Relaxed surfaces of LiB2NC5 (Imm2)

Miller indices refer to the conventional cell with roughly a = 5.1 Å, b = 7.3 Å, c = 8.8 Å. A slab's termination, or an adsorbate's site, needn't be the most stable one. Unless it was free, the lattice is the bulk crystal's, which may come from another functional.

A (010) slab (12 B, 30 C, 6 Li and 6 N atoms), relaxed in r2SCAN:
54
Lattice="5.0506 0 0 0 8.7952 0 0 0 25.4787" pbc="T T F"
Li 0 8.406 7.339
C 1.261 0.364 8.917
C 3.79 0.364 8.917
B 2.525 1.148 8.923
B 0 1.162 8.901
N 0 2.619 8.854
N 2.525 2.616 8.926
B 1.255 3.338 8.878
B 3.795 3.338 8.878
C 1.262 4.871 8.941
C 3.788 4.871 8.941
C 2.525 5.582 8.942
C 0 5.565 8.956
C 0 7 8.96
C 2.525 7.007 8.96
C 1.272 7.726 8.955
C 3.778 7.726 8.955
Li 2.525 4.089 10.839
Li 0 8.57 10.819
C 1.264 0.382 12.739
C 3.786 0.382 12.739
C 0 1.107 12.739
C 2.525 1.09 12.739
C 0 2.526 12.739
C 2.525 2.515 12.739
C 1.258 3.242 12.739
C 3.792 3.242 12.739
C 1.266 4.667 12.739
C 3.785 4.667 12.739
B 0 5.444 12.739
B 2.525 5.456 12.739
N 0 6.925 12.739
N 2.525 6.92 12.739
B 1.278 7.638 12.739
B 3.773 7.638 12.739
Li 2.525 4.089 14.639
Li 0 8.57 14.66
C 1.262 4.871 16.538
C 3.788 4.871 16.538
C 0 5.565 16.523
C 2.525 5.582 16.537
C 0 7 16.518
C 2.525 7.007 16.519
C 1.272 7.726 16.524
C 3.778 7.726 16.524
C 1.261 0.364 16.562
C 3.79 0.364 16.562
B 2.525 1.148 16.555
B 0 1.162 16.578
N 0 2.619 16.624
N 2.525 2.616 16.553
B 1.255 3.338 16.601
B 3.795 3.338 16.601
Li 0 8.406 18.14
